Relaxed surfaces of WSiO5 (C2/c)

Miller indices refer to the conventional cell with roughly a = 7.5 Å, b = 7.7 Å, c = 7.5 Å, beta = 119.0°. A slab's termination, or an adsorbate's site, needn't be the most stable one. Unless it was free, the lattice is the bulk crystal's, which may come from another functional.

A (13-2) slab (90 O, 18 Si and 18 W atoms), relaxed in r2SCAN+rVV10:
126
Lattice="7.3053 0 0 1.6714 11.65 0 0 0 34.4567" pbc="T T F"
O 1.837 11.442 7.51
O 4.749 6.166 7.662
O 2.126 1.014 9.004
W 0.468 0.131 9.134
O 5.286 4.045 9.146
O 6.617 1.664 9.193
W 4.384 5.751 9.262
O 2.746 5.052 9.468
O 5.461 9.764 9.46
O 2.839 10.031 9.522
O 3.847 7.57 9.712
Si 6.354 3.096 9.859
O 7.809 3.82 9.952
Si 4.038 9.115 10.024
O 7.873 10.974 10.17
Si 2.512 1.22 10.626
O 5.41 5.961 10.935
W 6.437 10.352 10.942
O 3.858 0.358 10.973
O 2.782 2.787 10.974
O 7.099 8.551 11.092
O 1.171 0.617 11.224
W 1.781 4.39 11.182
O 0.979 6.118 11.151
O 5.875 2.904 11.421
O 4.467 9.43 11.616
Si 8.09 7.545 11.84
O 2.246 8.234 12.011
O 3.234 5.109 12.195
Si 4.704 5.802 12.376
O 0.775 3.803 12.57
O 6.779 10.525 12.811
O 4.48 7.215 13.15
O 7.049 1.35 13.244
W 6.281 3.063 13.22
O 5.641 4.846 13.293
W 3.508 8.834 13.278
O 2.595 10.496 13.314
O 7.568 7.314 13.38
Si 0.856 0.36 13.841
O 4.682 2.38 13.793
O 2.336 1.036 13.979
O 4.874 9.584 14.325
Si 6.34 10.291 14.353
O 2.456 8.199 14.642
O 6.906 3.31 15.014
O 4.544 0.056 15.131
O 7.349 9.294 15.134
W 3.579 1.692 15.25
O 2.684 3.37 15.22
O 1.531 5.781 15.163
W 8.026 7.507 15.182
O 0.37 0.217 15.425
O 6.414 6.789 15.787
Si 2.559 4.809 15.93
O 4.037 5.497 16.019
O 4.892 2.384 16.432
Si 6.367 3.083 16.517
O 2.512 1.103 16.653
O 1.255 7.758 16.987
O 3.268 10.266 17.134
W 0.828 0.36 17.228
O 6.223 4.52 17.249
W 5.317 6.185 17.228
O 4.411 7.851 17.207
O 7.366 2.104 17.323
O 2.073 4.612 17.47
O 8.121 11.268 17.803
Si 4.266 9.287 17.94
O 5.741 9.986 18.025
O 6.597 6.874 18.438
Si 8.075 7.562 18.527
O 4.22 5.581 18.669
O 1.287 0.503 19.032
O 7.949 9 19.237
W 7.055 10.678 19.207
O 4.418 0.665 19.326
O 3.285 3.076 19.323
W 2.608 4.863 19.275
O 1.798 6.59 19.294
O 3.727 9.06 19.443
O 0.873 4.172 19.815
Si 4.294 2.08 20.104
O 5.76 2.787 20.131
O 8.298 11.334 20.478
Si 0.801 0.36 20.616
O 5.952 9.991 20.664
O 0.734 1.874 21.143
O 3.066 5.056 21.076
W 7.126 3.537 21.178
O 4.993 7.524 21.164
W 4.352 9.307 21.237
O 3.585 11.021 21.213
O 6.154 5.156 21.307
O 3.855 1.845 21.645
O 2.553 8.568 21.887
Si 5.929 6.568 22.081
O 7.4 7.261 22.261
O 1.082 4.137 22.445
Si 2.544 4.825 22.617
O 6.167 2.94 22.841
O 4.759 9.466 23.035
O 0.486 0.103 23.233
O 2.349 6.252 23.306
W 1.548 7.981 23.275
O 3.535 3.82 23.364
O 5.104 0.362 23.484
W 4.197 2.019 23.515
O 5.224 6.409 23.521
O 7.852 9.584 23.483
Si 8.122 11.15 23.831
O 2.761 1.397 24.287
Si 6.596 3.255 24.432
O 2.825 8.55 24.504
Si 4.28 9.274 24.598
O 6.787 4.8 24.745
O 0.489 2.339 24.935
O 5.173 2.606 24.997
O 7.887 7.318 24.989
W 6.25 6.619 25.195
W 1.189 0.589 25.323
O 5.348 8.325 25.31
O 4.016 10.706 25.264
O 8.507 11.356 25.453
O 5.884 6.204 26.794
O 1.492 0.928 26.947
